Relaxed surfaces of Tl3TaO4 (I-43m)

Miller indices refer to the conventional cell with roughly a = 6.8 Å. A slab's termination, or an adsorbate's site, needn't be the most stable one. Unless it was free, the lattice is the bulk crystal's, which may come from another functional.

A (110) slab (12 O, 3 Ta and 9 Tl atoms), relaxed in r2SCAN with the first 10 atoms held:
24
Lattice="5.9466 0 0 -1.9822 5.6065 0 0 0 29.4661" pbc="T T F"
Tl 3.964 1.402 12.305
Tl 0 4.205 12.305
O 3.344 4.73 13.214
Ta 0 0 14.733
O 1.86 0 14.733
O -0.62 1.754 14.733
Tl 1.982 2.803 14.733
O 3.344 4.73 16.252
Tl 3.964 1.402 17.161
Tl 0 4.205 17.161
Tl 4.726 2.017 8.144
O 2.383 2.88 8.303
Tl 1.554 0.529 9.359
Ta 2.586 3.697 9.936
O 1.924 5.464 9.955
O 4.42 3.505 10.209
O 1.717 2.522 11.084
O 1.717 2.522 18.382
O 4.42 3.505 19.257
Ta 2.586 3.697 19.53
O 1.924 5.464 19.512
Tl 1.554 0.529 20.107
O 2.383 2.88 21.163
Tl 4.726 2.017 21.322

A (110) slab (12 O, 3 Ta and 9 Tl atoms), relaxed in r2SCAN with the first 8 atoms held:
24
Lattice="5.9466 0 0 -1.9822 5.6065 0 0 0 28.5571" pbc="T T F"
Tl 3.964 1.402 12.305
Tl 0 4.205 12.305
O 3.344 4.73 13.214
Ta 0 0 14.733
O 1.86 0 14.733
O -0.62 1.754 14.733
Tl 1.982 2.803 14.733
O 3.344 4.73 16.252
Tl 4.291 1.575 7.263
Tl 0.055 4.571 7.263
O 0.515 0.728 8.296
O 3.158 1.843 9.416
O 0.685 3.592 9.416
Ta 1.302 1.841 9.592
Tl 3.274 4.63 10.09
O 0.843 1.193 11.236
Tl 3.388 0.528 17.369
Tl -0.631 3.37 17.369
O 1.245 1.761 18.174
O 3.908 2.762 19.088
O 1.301 4.605 19.088
Ta 2.067 2.923 19.392
Tl 0.258 0.365 20.516
O 1.593 2.252 21.01

A (211) slab (16 O, 4 Ta and 12 Tl atoms), relaxed in r2SCAN with the first 11 atoms held:
32
Lattice="5.9466 0 0 0 9.7108 0 0 0 25.9402" pbc="T T F"
Ta 1.982 0 11.13
O 3.842 0 11.13
Tl 1.982 4.855 11.13
Tl 0 2.428 12.532
Tl 0 7.283 12.532
O 1.362 0 12.884
O 3.344 3.337 13.057
O 3.344 6.374 13.057
Tl 3.964 0 13.933
Ta 3.964 4.855 13.933
O 5.824 4.855 13.933
Tl 1.89 2.694 8.023
Tl 1.89 7.017 8.023
O 0.738 4.855 8.697
O 3.976 3.35 8.998
O 3.976 6.361 8.998
Tl 5.157 0 9.07
Ta 4.941 4.855 9.429
O 1.201 1.492 10.344
O 1.201 8.219 10.344
O 5.255 4.855 11.273
Tl 1.945 2.463 15.039
Tl 1.945 7.248 15.039
O 3.355 4.855 15.706
O 5.229 1.512 16.233
O 5.229 8.198 16.233
Tl 5.667 4.855 16.606
Ta 5.846 0 17.1
O 1.777 0 17.33
Tl 3.316 1.867 18.161
Tl 3.316 7.844 18.161
O 4.851 0 18.677

A (310) slab (20 O, 5 Ta and 15 Tl atoms), relaxed in r2SCAN with the first 14 atoms held:
40
Lattice="6.8665 0 0 -3.4333 10.857 0 0 0 26.3022" pbc="T T F"
O 1.074 9.499 11.659
O 2.359 5.835 11.793
Tl 0 3.257 12.065
Tl 3.433 3.257 12.065
O 2.359 0.679 12.338
O -2.359 7.873 12.472
Tl 0 6.514 13.151
Ta 3.433 6.514 13.151
O 4.507 5.156 13.83
O 5.793 1.492 13.964
Tl 0 9.771 14.237
Tl 3.433 9.771 14.237
O 2.359 7.193 14.509
O 1.074 3.53 14.643
O 5.528 3.394 7.508
Tl 5.681 1.016 7.912
O 1.317 5.109 7.855
Tl 2.26 0.828 8.004
Ta 0.049 4.02 8.599
Tl 3.531 4.291 8.846
O 0.866 2.458 9.238
O -1.387 9.942 9.812
O 4.157 1.157 9.921
Tl 1.072 6.991 9.918
O -0.696 5.008 9.985
Tl -2.373 7.663 10.043
Ta -0.133 10.718 10.98
Tl 6.72 0.099 11.327
Ta 0.065 2.096 15.294
O -1.133 7.912 15.378
O 1.05 0.6 15.879
Tl -1.044 5.105 16.305
O 5.843 2.597 16.695
O 0.419 9.987 16.886
Tl 3.436 1.544 17.105
Tl 2.646 6.604 17.074
Ta -0.647 8.457 17.098
O 0.406 7.102 17.773
O -2.24 8.731 18.004
Tl 3.219 10.63 18.121
